Relaxed surfaces of NiWO4 (P2/c)

Miller indices refer to the conventional cell with roughly a = 4.6 Å, b = 5.7 Å, c = 4.9 Å, beta = 90.0°. A slab's termination, or an adsorbate's site, needn't be the most stable one. Unless it was free, the lattice is the bulk crystal's, which may come from another functional.

A (010) slab (8 Ni, 32 O and 8 W atoms), relaxed in r2SCAN+U:
48
Lattice="4.9181 0 0 -0.0055 9.2214 0 0 0 24.6957" pbc="T T F"
O 4.624 1.131 7.453
O 2.737 3.486 7.455
O 4.62 5.742 7.455
O 2.733 8.096 7.45
Ni 1.221 0.002 7.737
Ni 1.22 4.613 7.736
W 3.681 2.308 8.446
W 3.677 6.921 8.445
O 2.15 1.286 8.901
O 0.294 3.332 8.901
O 2.146 5.898 8.9
O 0.289 7.944 8.899
O 4.57 1.321 10.127
O 2.787 3.303 10.126
O 4.569 5.931 10.126
O 2.785 7.913 10.123
W 1.222 2.311 10.538
W 1.218 6.921 10.538
Ni 3.681 0.006 11.442
Ni 3.68 4.617 11.442
O 1.966 1.122 11.659
O 0.476 3.499 11.659
O 1.964 5.734 11.658
O 0.473 8.11 11.658
O 4.426 1.121 13.056
O 2.937 3.497 13.058
O 4.424 5.731 13.056
O 2.933 8.107 13.057
Ni 1.223 0.004 13.271
Ni 1.22 4.614 13.275
W 3.682 2.309 14.178
W 3.68 6.92 14.177
O 2.116 1.317 14.59
O 0.332 3.298 14.589
O 2.114 5.928 14.592
O 0.329 7.91 14.588
O 4.611 1.284 15.815
O 2.754 3.331 15.815
O 4.61 5.896 15.812
O 2.752 7.941 15.817
W 1.222 2.306 16.27
W 1.219 6.918 16.27
Ni 3.683 0 16.979
Ni 3.679 4.611 16.98
O 2.166 1.13 17.262
O 0.278 3.483 17.262
O 2.162 5.742 17.264
O 0.276 8.096 17.26

A (010) slab with OH added as an adsorbate (1 H, 8 Ni, 33 O and 8 W atoms, net moment 1 μB), relaxed in r2SCAN+U with the first 16 atoms held:
50
Lattice="4.9181 0 0 -0.0055 9.2214 0 0 0 24.6957" pbc="T T F"
O 4.557 1.185 6.098
O 2.804 3.434 6.099
O 4.555 5.796 6.099
O 2.801 8.045 6.098
Ni 1.223 0.004 6.499
Ni 1.22 4.615 6.499
W 3.681 2.309 7.167
W 3.678 6.921 7.167
O 2.146 1.276 7.649
O 0.297 3.343 7.649
O 2.143 5.887 7.649
O 0.294 7.954 7.649
O 4.59 1.308 8.85
O 2.771 3.312 8.851
O 4.588 5.918 8.851
O 2.768 7.922 8.851
W 1.22 2.313 9.287
W 1.22 6.917 9.286
Ni 3.682 0.004 10.17
Ni 3.68 4.615 10.186
O 1.974 1.126 10.402
O 0.469 3.494 10.411
O 1.971 5.733 10.406
O 0.466 8.107 10.398
O 4.425 1.123 11.798
O 2.927 3.491 11.802
O 4.432 5.732 11.801
O 2.931 8.11 11.778
Ni 1.222 0.002 12.002
Ni 1.22 4.618 12.027
W 3.654 2.288 12.921
W 3.688 6.939 12.911
O 2.1 1.308 13.334
O 2.133 5.932 13.338
O 0.33 7.932 13.318
O 0.3 3.302 13.357
O 2.731 3.354 14.546
O 2.783 7.981 14.529
O 4.558 1.268 14.577
O 4.605 5.923 14.557
W 1.18 2.336 15.013
W 1.243 6.954 15.008
Ni 3.664 4.643 15.685
Ni 3.655 0.018 15.827
O 2.081 1.215 16.081
O 0.319 3.452 16.094
O 2.087 5.813 16.082
O 0.403 8.121 16.061
O 2.994 8.539 17.46
H 2.033 8.681 17.517

A (010) slab with OH added as an adsorbate (1 H, 8 Ni, 33 O and 8 W atoms, net moment 1 μB), relaxed in r2SCAN+U with the first 16 atoms held:
50
Lattice="4.9181 0 0 -0.0055 9.2214 0 0 0 24.6957" pbc="T T F"
O 4.557 1.185 6.098
O 2.804 3.434 6.099
O 4.555 5.796 6.099
O 2.801 8.045 6.098
Ni 1.223 0.004 6.499
Ni 1.22 4.615 6.499
W 3.681 2.309 7.167
W 3.678 6.921 7.167
O 2.146 1.276 7.649
O 0.297 3.343 7.649
O 2.143 5.887 7.649
O 0.294 7.954 7.649
O 4.59 1.308 8.85
O 2.771 3.312 8.851
O 4.588 5.918 8.851
O 2.768 7.922 8.851
W 1.221 2.311 9.287
W 1.219 6.919 9.287
Ni 3.683 0.007 10.172
Ni 3.679 4.614 10.182
O 1.972 1.124 10.405
O 0.467 3.493 10.407
O 1.971 5.733 10.406
O 0.468 8.107 10.404
O 4.423 1.119 11.804
O 2.923 3.485 11.791
O 4.436 5.734 11.795
O 2.931 8.108 11.779
Ni 1.222 0.009 12.014
Ni 1.219 4.609 12.02
W 3.657 2.298 12.922
W 3.693 6.94 12.904
O 0.292 3.311 13.347
O 2.144 5.914 13.333
O 0.331 7.925 13.336
O 2.107 1.303 13.351
O 2.736 3.35 14.538
O 2.794 7.947 14.532
O 4.576 1.268 14.582
O 4.623 5.896 14.553
W 1.185 2.329 15.026
W 1.259 6.9 14.999
Ni 3.681 4.613 15.686
Ni 3.688 9.189 15.811
O 2.061 1.243 16.119
O 0.328 3.465 16.098
O 2.126 5.794 16.092
O 0.464 8.056 16.111
H 1.881 8.429 17.261
O 2.828 8.587 17.502

A (010) slab with OH added as an adsorbate (1 H, 8 Ni, 33 O and 8 W atoms, net moment 1 μB), relaxed in r2SCAN+U with the first 16 atoms held:
50
Lattice="4.9181 0 0 -0.0055 9.2214 0 0 0 24.6957" pbc="T T F"
O 4.557 1.185 6.098
O 2.804 3.434 6.099
O 4.555 5.796 6.099
O 2.801 8.045 6.098
Ni 1.223 0.004 6.499
Ni 1.22 4.615 6.499
W 3.681 2.309 7.167
W 3.678 6.921 7.167
O 2.146 1.276 7.649
O 0.297 3.343 7.649
O 2.143 5.887 7.649
O 0.294 7.954 7.649
O 4.59 1.308 8.85
O 2.771 3.312 8.851
O 4.588 5.918 8.851
O 2.768 7.922 8.851
W 1.221 2.311 9.287
W 1.219 6.918 9.287
Ni 3.683 0.006 10.172
Ni 3.68 4.614 10.183
O 1.972 1.124 10.405
O 0.469 3.494 10.408
O 1.971 5.733 10.406
O 0.468 8.107 10.403
O 4.425 1.12 11.799
O 2.926 3.487 11.794
O 4.434 5.735 11.796
O 2.93 8.109 11.78
Ni 1.222 0.005 12.013
Ni 1.22 4.612 12.021
W 3.659 2.295 12.919
W 3.688 6.937 12.906
O 2.111 1.303 13.347
O 0.297 3.311 13.35
O 2.14 5.916 13.334
O 0.326 7.926 13.337
O 2.736 3.348 14.54
O 2.784 7.953 14.534
O 4.58 1.268 14.572
O 4.615 5.899 14.553
W 1.182 2.333 15.02
W 1.249 6.912 15.004
Ni 3.673 4.62 15.687
Ni 3.668 9.211 15.808
O 2.06 1.237 16.115
O 0.324 3.463 16.095
O 2.111 5.794 16.089
O 0.439 8.062 16.111
H 1.83 8.465 17.29
O 2.769 8.668 17.523

A (010) slab with O added as an adsorbate (8 Ni, 33 O and 8 W atoms), relaxed in r2SCAN+U with the first 16 atoms held:
49
Lattice="4.9181 0 0 -0.0055 9.2214 0 0 0 24.6957" pbc="T T F"
O 4.557 1.185 6.098
O 2.804 3.434 6.099
O 4.555 5.796 6.099
O 2.801 8.045 6.098
Ni 1.223 0.004 6.499
Ni 1.22 4.615 6.499
W 3.681 2.309 7.167
W 3.678 6.921 7.167
O 2.146 1.276 7.649
O 0.297 3.343 7.649
O 2.143 5.887 7.649
O 0.294 7.954 7.649
O 4.59 1.308 8.85
O 2.771 3.312 8.851
O 4.588 5.918 8.851
O 2.768 7.922 8.851
W 1.221 2.311 9.287
W 1.219 6.918 9.288
Ni 3.683 0.003 10.168
Ni 3.675 4.614 10.181
O 1.976 1.124 10.401
O 0.469 3.495 10.407
O 1.967 5.735 10.412
O 0.469 8.105 10.406
O 4.439 1.13 11.769
O 2.925 3.497 11.805
O 4.417 5.725 11.785
O 2.933 8.103 11.78
Ni 1.232 0 12.011
Ni 1.213 4.614 12.029
W 3.698 2.302 12.905
W 3.674 6.918 12.912
O 2.136 1.302 13.329
O 0.345 7.885 13.341
O 0.313 3.313 13.355
O 2.129 5.891 13.39
O 4.612 1.237 14.483
O 4.588 5.888 14.485
O 2.784 7.965 14.495
O 2.748 3.34 14.59
W 1.246 2.246 15.017
W 1.218 6.923 15.008
Ni 3.686 0.003 15.664
Ni 3.828 4.568 15.681
O 0.397 8.142 15.977
O 2.114 1.126 16.088
O 0.292 3.242 16.133
O 2.582 6.092 16.26
O 1.228 5.579 16.402

A (010) slab with O added as an adsorbate (8 Ni, 33 O and 8 W atoms, net moment 2 μB), relaxed in r2SCAN+U with the first 16 atoms held:
49
Lattice="4.9181 0 0 -0.0055 9.2214 0 0 0 24.6957" pbc="T T F"
O 4.557 1.185 6.098
O 2.804 3.434 6.099
O 4.555 5.796 6.099
O 2.801 8.045 6.098
Ni 1.223 0.004 6.499
Ni 1.22 4.615 6.499
W 3.681 2.309 7.167
W 3.678 6.921 7.167
O 2.146 1.276 7.649
O 0.297 3.343 7.649
O 2.143 5.887 7.649
O 0.294 7.954 7.649
O 4.59 1.308 8.85
O 2.771 3.312 8.851
O 4.588 5.918 8.851
O 2.768 7.922 8.851
W 1.22 2.313 9.287
W 1.22 6.917 9.287
Ni 3.682 0.003 10.17
Ni 3.68 4.616 10.184
O 1.973 1.125 10.402
O 0.47 3.495 10.412
O 1.969 5.733 10.41
O 0.467 8.106 10.399
O 4.426 1.122 11.791
O 2.925 3.492 11.798
O 4.429 5.73 11.801
O 2.934 8.108 11.78
Ni 1.224 0.001 12.002
Ni 1.219 4.618 12.032
W 3.657 2.29 12.913
W 3.696 6.941 12.913
O 2.108 1.302 13.331
O 0.331 7.93 13.321
O 0.299 3.292 13.36
O 2.135 5.934 13.351
O 2.736 3.347 14.54
O 2.785 7.981 14.532
O 4.566 1.247 14.568
O 4.616 5.912 14.554
W 1.199 2.315 15.015
W 1.254 6.939 15.018
Ni 3.677 4.626 15.687
Ni 3.696 0.018 15.811
O 0.371 8.107 16.049
O 2.112 1.195 16.062
O 0.331 3.425 16.097
O 2.086 5.784 16.076
O 3.088 8.37 17.301

A (010) slab with O2H added as an adsorbate (1 H, 8 Ni, 34 O and 8 W atoms, net moment 1 μB), relaxed in r2SCAN+U with the first 16 atoms held:
51
Lattice="4.9181 0 0 -0.0055 9.2214 0 0 0 24.6957" pbc="T T F"
O 4.557 1.185 6.098
O 2.804 3.434 6.099
O 4.555 5.796 6.099
O 2.801 8.045 6.098
Ni 1.223 0.004 6.499
Ni 1.22 4.615 6.499
W 3.681 2.309 7.167
W 3.678 6.921 7.167
O 2.146 1.276 7.649
O 0.297 3.343 7.649
O 2.143 5.887 7.649
O 0.294 7.954 7.649
O 4.59 1.308 8.85
O 2.771 3.312 8.851
O 4.588 5.918 8.851
O 2.768 7.922 8.851
W 1.222 2.311 9.286
W 1.22 6.918 9.287
Ni 3.683 0.005 10.172
Ni 3.68 4.613 10.18
O 1.974 1.124 10.403
O 0.468 3.493 10.406
O 1.973 5.733 10.405
O 0.468 8.106 10.402
O 4.428 1.119 11.8
O 2.925 3.486 11.792
O 4.436 5.734 11.791
O 2.933 8.107 11.786
Ni 1.226 0.007 12.012
Ni 1.222 4.613 12.021
W 3.667 2.3 12.916
W 3.697 6.933 12.906
O 2.112 1.303 13.348
O 0.301 3.308 13.344
O 2.144 5.916 13.337
O 0.334 7.921 13.331
O 2.743 3.343 14.54
O 4.625 5.889 14.546
O 2.792 7.947 14.545
O 4.582 1.269 14.572
W 1.199 2.313 15.025
W 1.256 6.909 15.012
Ni 3.684 4.611 15.665
Ni 3.679 9.206 15.782
O 2.082 1.223 16.111
O 0.333 3.445 16.105
O 2.121 5.787 16.104
O 0.416 8.049 16.081
O 2.932 8.268 17.575
O 3.784 8.384 18.588
H 3.351 7.88 19.303

A (010) slab with O2H added as an adsorbate (1 H, 8 Ni, 34 O and 8 W atoms, net moment 1 μB), relaxed in r2SCAN+U with the first 16 atoms held:
51
Lattice="4.9181 0 0 -0.0055 9.2214 0 0 0 24.6957" pbc="T T F"
O 4.557 1.185 6.098
O 2.804 3.434 6.099
O 4.555 5.796 6.099
O 2.801 8.045 6.098
Ni 1.223 0.004 6.499
Ni 1.22 4.615 6.499
W 3.681 2.309 7.167
W 3.678 6.921 7.167
O 2.146 1.276 7.649
O 0.297 3.343 7.649
O 2.143 5.887 7.649
O 0.294 7.954 7.649
O 4.59 1.308 8.85
O 2.771 3.312 8.851
O 4.588 5.918 8.851
O 2.768 7.922 8.851
W 1.221 2.311 9.286
W 1.219 6.919 9.287
Ni 3.682 0.006 10.174
Ni 3.679 4.615 10.181
O 1.973 1.124 10.403
O 0.467 3.494 10.405
O 1.972 5.734 10.405
O 0.467 8.107 10.402
O 4.426 1.12 11.8
O 2.922 3.488 11.79
O 4.434 5.735 11.793
O 2.931 8.11 11.789
Ni 1.223 0.008 12.013
Ni 1.219 4.613 12.021
W 3.662 2.302 12.917
W 3.696 6.935 12.909
O 2.108 1.305 13.346
O 0.295 3.311 13.343
O 2.141 5.919 13.337
O 0.335 7.922 13.331
O 2.737 3.347 14.535
O 4.618 5.896 14.547
O 4.578 1.269 14.574
O 2.795 7.946 14.553
W 1.193 2.315 15.025
W 1.255 6.913 15.01
Ni 3.679 4.613 15.66
Ni 3.678 9.213 15.8
O 2.082 1.23 16.109
O 0.327 3.447 16.104
O 2.102 5.779 16.105
O 0.423 8.061 16.078
O 2.889 8.379 17.586
O 3.53 7.326 18.076
H 2.949 7.026 18.8

A (010) slab with O2H added as an adsorbate (1 H, 8 Ni, 34 O and 8 W atoms, net moment 1 μB), relaxed in r2SCAN+U with the first 16 atoms held:
51
Lattice="4.9181 0 0 -0.0055 9.2214 0 0 0 24.6957" pbc="T T F"
O 4.557 1.185 6.098
O 2.804 3.434 6.099
O 4.555 5.796 6.099
O 2.801 8.045 6.098
Ni 1.223 0.004 6.499
Ni 1.22 4.615 6.499
W 3.681 2.309 7.167
W 3.678 6.921 7.167
O 2.146 1.276 7.649
O 0.297 3.343 7.649
O 2.143 5.887 7.649
O 0.294 7.954 7.649
O 4.59 1.308 8.85
O 2.771 3.312 8.851
O 4.588 5.918 8.851
O 2.768 7.922 8.851
W 1.221 2.312 9.286
W 1.219 6.918 9.286
Ni 3.682 0.002 10.172
Ni 3.68 4.615 10.183
O 1.974 1.125 10.404
O 0.467 3.493 10.407
O 1.972 5.733 10.403
O 0.467 8.108 10.4
O 4.425 1.123 11.799
O 2.92 3.489 11.804
O 4.435 5.734 11.79
O 2.933 8.11 11.786
Ni 1.225 0.002 12.011
Ni 1.219 4.622 12.02
W 3.659 2.292 12.919
W 3.696 6.934 12.91
O 0.297 3.314 13.347
O 2.144 5.918 13.333
O 0.335 7.925 13.324
O 2.105 1.308 13.351
O 4.618 5.899 14.545
O 2.795 7.953 14.543
O 4.567 1.284 14.568
O 2.735 3.347 14.563
W 1.175 2.351 15.011
W 1.255 6.921 15.012
Ni 3.665 4.647 15.691
Ni 3.682 9.201 15.797
O 2.016 1.22 16.135
O 0.315 3.469 16.087
O 2.104 5.793 16.099
O 0.426 8.07 16.071
H 1.809 0.464 17.469
O 3.206 8.526 17.707
O 2.116 9.058 18.218

A (010) slab with O2H added as an adsorbate (1 H, 8 Ni, 34 O and 8 W atoms, net moment 1 μB), relaxed in r2SCAN+U with the first 16 atoms held:
51
Lattice="4.9181 0 0 -0.0055 9.2214 0 0 0 24.6957" pbc="T T F"
O 4.557 1.185 6.098
O 2.804 3.434 6.099
O 4.555 5.796 6.099
O 2.801 8.045 6.098
Ni 1.223 0.004 6.499
Ni 1.22 4.615 6.499
W 3.681 2.309 7.167
W 3.678 6.921 7.167
O 2.146 1.276 7.649
O 0.297 3.343 7.649
O 2.143 5.887 7.649
O 0.294 7.954 7.649
O 4.59 1.308 8.85
O 2.771 3.312 8.851
O 4.588 5.918 8.851
O 2.768 7.922 8.851
W 1.221 2.314 9.285
W 1.22 6.916 9.287
Ni 3.684 0.007 10.166
Ni 3.679 4.616 10.189
O 1.976 1.128 10.402
O 0.467 3.491 10.412
O 1.966 5.729 10.406
O 0.465 8.109 10.395
O 4.43 1.12 11.81
O 2.93 3.479 11.804
O 4.418 5.719 11.816
O 2.925 8.107 11.754
Ni 1.226 0.011 11.998
Ni 1.212 4.609 12.03
W 3.668 2.295 12.929
W 3.674 6.954 12.906
O 2.112 5.912 13.328
O 0.326 7.934 13.293
O 2.117 1.307 13.352
O 0.315 3.282 13.377
O 2.755 3.365 14.545
O 2.772 7.955 14.468
O 4.59 1.253 14.618
O 4.608 5.949 14.574
W 1.231 2.316 15.037
W 1.268 6.969 14.962
Ni 3.696 4.643 15.685
Ni 3.822 0.172 15.963
O 0.468 8.23 16.036
O 2.217 1.236 16.079
O 0.364 3.442 16.108
O 2.108 5.851 16.063
H 1.49 8.637 17.21
O 3.368 8.585 17.564
O 2.127 8.507 18.005

A (010) slab with O2H added as an adsorbate (1 H, 8 Ni, 34 O and 8 W atoms, net moment 1 μB), relaxed in r2SCAN+U with the first 16 atoms held:
51
Lattice="4.9181 0 0 -0.0055 9.2214 0 0 0 24.6957" pbc="T T F"
O 4.557 1.185 6.098
O 2.804 3.434 6.099
O 4.555 5.796 6.099
O 2.801 8.045 6.098
Ni 1.223 0.004 6.499
Ni 1.22 4.615 6.499
W 3.681 2.309 7.167
W 3.678 6.921 7.167
O 2.146 1.276 7.649
O 0.297 3.343 7.649
O 2.143 5.887 7.649
O 0.294 7.954 7.649
O 4.59 1.308 8.85
O 2.771 3.312 8.851
O 4.588 5.918 8.851
O 2.768 7.922 8.851
W 1.221 2.312 9.287
W 1.22 6.918 9.287
Ni 3.683 0.008 10.171
Ni 3.679 4.613 10.185
O 1.972 1.123 10.403
O 0.468 3.494 10.406
O 1.971 5.734 10.408
O 0.467 8.106 10.404
O 4.423 1.118 11.798
O 2.923 3.487 11.791
O 4.436 5.733 11.804
O 2.931 8.107 11.781
Ni 1.221 0.011 12.01
Ni 1.219 4.606 12.022
W 3.66 2.298 12.92
W 3.698 6.945 12.906
O 2.106 1.3 13.341
O 0.292 3.309 13.345
O 2.144 5.915 13.34
O 0.333 7.922 13.338
O 2.739 3.336 14.542
O 2.803 7.938 14.539
O 4.572 1.261 14.57
O 4.626 5.895 14.567
W 1.188 2.304 15.022
W 1.27 6.882 14.997
Ni 3.692 4.591 15.69
Ni 3.662 9.197 15.816
O 2.059 1.201 16.1
O 0.335 3.439 16.102
O 2.124 5.773 16.086
O 0.486 8.072 16.11
H 1.344 8.417 17.368
O 3.201 8.414 17.681
O 1.984 8.416 18.172

A (010) slab (8 Ni, 32 O and 8 W atoms), relaxed in r2SCAN+U with the first 16 atoms held:
48
Lattice="4.9181 0 0 -0.0055 9.2214 0 0 0 24.6957" pbc="T T F"
O 4.557 1.185 6.098
O 2.804 3.434 6.099
O 4.555 5.796 6.099
O 2.801 8.045 6.098
Ni 1.223 0.004 6.499
Ni 1.22 4.615 6.499
W 3.681 2.309 7.167
W 3.678 6.921 7.167
O 2.146 1.276 7.649
O 0.297 3.343 7.649
O 2.143 5.887 7.649
O 0.294 7.954 7.649
O 4.59 1.308 8.85
O 2.771 3.312 8.851
O 4.588 5.918 8.851
O 2.768 7.922 8.851
W 1.222 2.31 9.288
W 1.219 6.92 9.288
Ni 3.682 0.004 10.176
Ni 3.679 4.615 10.177
O 1.972 1.123 10.406
O 0.47 3.495 10.406
O 1.97 5.734 10.406
O 0.468 8.107 10.406
O 4.432 1.123 11.791
O 2.929 3.494 11.789
O 4.429 5.733 11.791
O 2.927 8.105 11.789
Ni 1.223 0.005 12.021
Ni 1.22 4.615 12.021
W 3.681 2.309 12.908
W 3.679 6.921 12.908
O 2.132 1.306 13.345
O 0.313 3.31 13.344
O 2.127 5.919 13.345
O 0.308 7.923 13.345
O 4.606 1.274 14.547
O 2.757 3.343 14.546
O 4.604 5.884 14.547
O 2.755 7.953 14.549
W 1.223 2.308 15.028
W 1.22 6.917 15.029
Ni 3.684 0.002 15.698
Ni 3.681 4.613 15.698
O 2.101 1.185 16.097
O 0.346 3.434 16.097
O 2.096 5.794 16.1
O 0.343 8.044 16.096
